Relaxed structures: R-3m KDyS2(10-11) on I-42d CuGaS2(110)

4 cells of KDyS2(10-11) on 3 of CuGaS2(110), with [01-1-1] along [1-10]; the film is strained by +1.7% and −2.2% in the plane and +0.3% along its normal. The learned potential PET-MAD placed the film on the substrate, for up to three pairs of terminations. DFT then relaxed up to 6 Å on each side of the interface, with the rest of the substrate held and the rest of the film rigid, and the same atoms of each slab alone.

The interface (36 Cu, 24 Dy, 36 Ga, 24 K and 120 S atoms), relaxed in r2SCAN+rVV10:
240
Lattice="4.3727 6.0972 0 -14.9392 6.0972 0 0 0 57.6" pbc="T T F"
S -3.189 2.336 7.072
S -11.691 8.434 7.072
S -5.254 8.434 7.072
S -7.486 5.406 7.397
S -1.048 5.406 7.397
S -9.55 11.504 7.397
Cu -7.807 3.237 7.926
Cu -1.369 3.237 7.926
Ga -12.011 6.47 7.917
Ga -5.573 6.471 7.917
Ga 0.864 6.471 7.917
Cu -9.871 9.334 7.926
Cu -4.084 2.87 9.094
Cu -12.586 8.968 9.094
Cu -6.149 8.968 9.094
S 0.088 2.283 9.305
S -10.68 5.25 9.272
S -4.242 5.25 9.272
S 2.195 5.25 9.272
Ga -8.563 6.092 9.27
Ga -2.126 6.092 9.27
Ga 4.312 6.092 9.27
S -8.414 8.38 9.305
S -1.976 8.38 9.305
S -3.174 2.287 11.138
Ga -7.451 3.061 11.149
Ga -1.013 3.061 11.149
Cu -11.732 6.092 11.134
Cu -5.294 6.093 11.134
Cu 1.143 6.093 11.134
S -11.676 8.384 11.138
S -5.239 8.384 11.138
Ga -9.515 9.158 11.149
S -7.455 5.346 11.156
S -1.018 5.346 11.156
S -9.52 11.443 11.156
Cu 0 0 13.025
S 0.029 2.285 13.026
Ga -4.251 3.049 13.025
Ga 2.186 3.049 13.025
S -10.657 5.336 13.023
S -4.219 5.337 13.023
S 2.218 5.337 13.023
Cu -8.502 6.097 13.025
Cu -2.065 6.097 13.025
S -8.472 8.382 13.026
S -2.035 8.382 13.026
Ga -6.316 9.146 13.025
S -3.187 2.288 14.902
Cu -7.47 3.049 14.9
Cu -1.032 3.049 14.9
S -7.44 5.334 14.899
S -1.003 5.334 14.899
Ga -11.721 6.097 14.9
Ga -5.283 6.097 14.9
Ga 1.154 6.097 14.9
S -11.689 8.385 14.902
S -5.252 8.385 14.902
Cu -9.534 9.146 14.9
S -9.505 11.431 14.899
Ga 0 0 16.776
S 0.031 2.288 16.774
Cu -4.251 3.049 16.776
Cu 2.186 3.049 16.776
S -10.659 5.334 16.778
S -4.221 5.334 16.778
S 2.216 5.334 16.778
Ga -8.502 6.097 16.776
Ga -2.065 6.097 16.776
S -8.47 8.385 16.774
S -2.033 8.385 16.774
Cu -6.316 9.146 16.776
S -3.189 2.285 18.65
Ga -7.47 3.049 18.652
Ga -1.032 3.049 18.652
S -7.438 5.337 18.654
S -1.001 5.337 18.654
Cu -11.721 6.097 18.652
Cu -5.283 6.097 18.652
Cu 1.154 6.097 18.652
S -11.691 8.382 18.65
S -5.254 8.382 18.65
Ga -9.534 9.146 18.652
S -9.503 11.434 18.654
Cu 0 0 20.528
S 0.029 2.285 20.529
Ga -4.251 3.049 20.528
Ga 2.186 3.049 20.528
S -10.657 5.336 20.526
S -4.219 5.337 20.526
S 2.218 5.337 20.526
Cu -8.502 6.097 20.528
Cu -2.065 6.097 20.528
S -8.472 8.382 20.529
S -2.035 8.382 20.529
Ga -6.316 9.146 20.528
S -3.187 2.288 22.405
Cu -7.47 3.049 22.404
Cu -1.032 3.049 22.404
S -7.44 5.334 22.402
S -1.003 5.334 22.402
Ga -11.721 6.097 22.404
Ga -5.283 6.097 22.404
Ga 1.154 6.097 22.404
S -11.689 8.385 22.405
S -5.252 8.385 22.405
Cu -9.534 9.146 22.404
S -9.505 11.431 22.402
S -4.187 5.325 24.242
Ga 0.013 0.024 24.262
S 0.043 2.3 24.253
S -10.661 5.347 24.305
S 2.251 5.31 24.273
Ga -8.498 6.104 24.294
Ga -2.019 6.103 24.289
S -8.508 8.375 24.261
S -2.039 8.412 24.29
Cu -12.728 9.114 24.338
Cu -6.37 9.154 24.278
Cu -4.229 3.023 24.351
S -3.092 2.14 26.142
Ga -7.545 3.13 26.129
S -0.833 5.309 26.103
Cu -5.337 6.026 26.098
S -5.276 8.358 26.144
Ga -9.688 9.073 26.124
S -9.485 11.363 26.085
Ga -0.938 3.001 26.209
S -7.515 5.407 26.258
Cu 1.415 5.884 26.341
S -11.782 8.264 26.25
Cu -11.655 5.951 26.373
Ga -6.771 9.703 27.213
Ga -4.471 3.482 27.259
Cu -2.302 6.415 27.334
Cu 3.992 6.079 27.538
S 0.016 2.123 28.031
S -4.167 5.493 27.953
S -1.996 8.539 28.002
S -8.516 8.56 27.976
S 2.188 5.173 28.338
Cu -8.511 6.276 28.27
Ga -12.761 9.025 28.269
S -10.596 5.383 28.355
K -5.411 7.818 29.665
K -0.224 6.397 29.79
S -12.109 8.105 30.251
S -8.115 6.511 30.54
S -0.8 3.744 30.871
S -4.483 5.234 31.003
Dy -10.664 5.961 31.349
Dy 0.409 1.542 31.55
Dy -6.853 4.484 31.699
Dy -3.142 3.19 31.822
S -5.082 9.769 32.31
S -8.783 11.412 32.305
S 2.349 6.805 32.377
S -1.271 8.226 32.41
K -11.469 9.976 32.779
K -7.768 8.453 33.005
K -0.185 5.367 33.319
K -3.934 6.94 33.308
S -10.337 6.979 33.871
S 0.903 2.42 34.02
S -6.622 5.48 34.118
S -2.831 3.983 34.255
Dy -9.112 4.706 34.906
Dy -12.802 6.216 34.866
Dy -1.582 1.622 34.959
Dy -5.346 3.161 34.979
S 0.293 7.004 35.847
S -3.441 8.528 35.847
S -7.176 10.052 35.847
S -10.911 11.576 35.847
K 1.41 4.077 36.653
K -2.325 5.601 36.653
K -6.059 7.125 36.653
K -9.794 8.65 36.653
S -1.208 2.675 37.46
S -4.943 4.199 37.46
S -8.678 5.723 37.46
S -12.412 7.248 37.46
Dy 0.065 0.392 38.376
Dy -3.67 1.917 38.376
Dy -7.405 3.441 38.376
Dy -11.14 4.965 38.376
S 1.974 5.731 39.293
S -1.76 7.255 39.293
S -5.495 8.78 39.293
S -9.23 10.304 39.293
K -0.644 4.329 40.098
K -4.378 5.853 40.098
K -8.113 7.377 40.098
K -11.848 8.902 40.098
S 0.473 1.402 40.906
S -3.262 2.927 40.906
S -6.997 4.451 40.906
S -10.731 5.975 40.906
Dy 2.384 6.742 41.822
Dy -1.351 8.266 41.822
Dy -5.086 9.79 41.822
Dy -8.821 11.314 41.822
S -0.079 5.983 42.739
S -3.814 7.507 42.739
S -7.549 9.031 42.739
S -11.284 10.556 42.739
K 1.037 3.056 43.544
K -2.697 4.58 43.544
K -6.432 6.105 43.544
K -10.167 7.629 43.544
S -1.581 1.654 44.351
S -5.316 3.178 44.351
S -9.05 4.703 44.351
S -12.785 6.227 44.351
Dy 0.316 7.006 45.269
Dy -3.407 8.544 45.279
Dy -7.154 10.055 45.269
Dy -10.876 11.593 45.279
S 1.564 4.653 46.099
S -2.188 6.192 46.117
S -5.906 7.701 46.099
S -9.658 9.241 46.117
K -1.106 3.264 47.077
K -4.763 4.76 47.134
K -8.576 6.312 47.077
K -12.232 7.809 47.134
S -3.725 1.845 47.815
S -11.194 4.893 47.815
S 0.053 0.37 47.871
S -7.417 3.418 47.871
Dy 1.887 5.573 48.549
Dy -5.583 8.622 48.549
Dy -1.84 7.026 48.607
Dy -9.31 10.075 48.607
S -0.468 5.013 49.63
S -7.938 8.062 49.63
S -4.23 6.641 49.689
S -11.7 9.69 49.689
K 0.612 2.305 50.527
K -6.857 5.353 50.527

The strained slab of R-3m KDyS2(10-11) alone (24 Dy, 24 K and 48 S atoms), relaxed in r2SCAN+rVV10:
96
Lattice="4.3727 6.0972 0 -14.9392 6.0972 0 0 0 34.56" pbc="T T F"
K 1.823 4.82 6.852
K -5.646 7.876 6.867
S -0.797 3.547 7.724
S -8.267 6.594 7.724
S -4.561 5.165 7.774
S -12.031 8.213 7.773
Dy -3.191 3.152 8.813
Dy -10.661 6.2 8.813
Dy 0.556 1.565 8.864
Dy -6.913 4.612 8.864
S 2.386 6.768 9.527
S -5.084 9.816 9.527
S -1.306 8.343 9.588
S -8.776 11.392 9.588
K -0.275 5.433 10.254
K -3.925 6.922 10.32
K -7.745 8.481 10.253
K -11.397 9.972 10.317
S 0.874 2.476 11.299
S -2.841 3.987 11.282
S -6.596 5.525 11.299
S -10.31 7.035 11.282
Dy -1.621 1.638 12.13
Dy -5.345 3.175 12.135
Dy -9.091 4.687 12.13
Dy -12.815 6.224 12.134
S 0.287 7.007 13.042
S -3.448 8.531 13.042
S -7.183 10.055 13.042
S -10.918 11.579 13.042
K 1.403 4.08 13.848
K -2.332 5.604 13.848
K -6.066 7.129 13.848
K -9.801 8.653 13.848
S -1.215 2.678 14.655
S -4.95 4.202 14.655
S -8.684 5.726 14.655
S -12.419 7.251 14.655
Dy 0.058 0.395 15.571
Dy -3.677 1.92 15.571
Dy -7.412 3.444 15.571
Dy -11.147 4.968 15.571
S 1.968 5.734 16.488
S -1.767 7.258 16.488
S -5.502 8.783 16.488
S -9.237 10.307 16.488
K -0.65 4.332 17.294
K -4.385 5.856 17.294
K -8.12 7.38 17.294
K -11.855 8.905 17.294
S 0.466 1.405 18.101
S -3.269 2.93 18.101
S -7.003 4.454 18.101
S -10.738 5.978 18.101
Dy 2.377 6.745 19.017
Dy -1.358 8.269 19.017
Dy -5.093 9.793 19.017
Dy -8.828 11.317 19.017
S -0.086 5.986 19.934
S -3.821 7.51 19.934
S -7.556 9.034 19.934
S -11.291 10.559 19.934
K 1.03 3.059 20.739
K -2.704 4.583 20.739
K -6.439 6.108 20.739
K -10.174 7.632 20.739
S -1.588 1.657 21.547
S -5.322 3.181 21.547
S -9.057 4.706 21.547
S -12.792 6.23 21.547
Dy 0.309 7.009 22.464
Dy -3.414 8.547 22.474
Dy -7.161 10.058 22.464
Dy -10.883 11.596 22.474
S 1.557 4.656 23.294
S -2.195 6.195 23.312
S -5.912 7.704 23.294
S -9.665 9.244 23.312
K -1.113 3.267 24.272
K -4.77 4.763 24.329
K -8.582 6.315 24.272
K -12.239 7.812 24.329
S -3.732 1.847 25.01
S -11.201 4.896 25.01
S 0.046 0.373 25.066
S -7.424 3.421 25.066
Dy 1.88 5.576 25.744
Dy -5.59 8.625 25.744
Dy -1.847 7.029 25.802
Dy -9.317 10.078 25.802
S -0.475 5.016 26.826
S -7.945 8.065 26.826
S -4.237 6.644 26.884
S -11.706 9.693 26.884
K 0.605 2.308 27.722
K -6.864 5.356 27.722
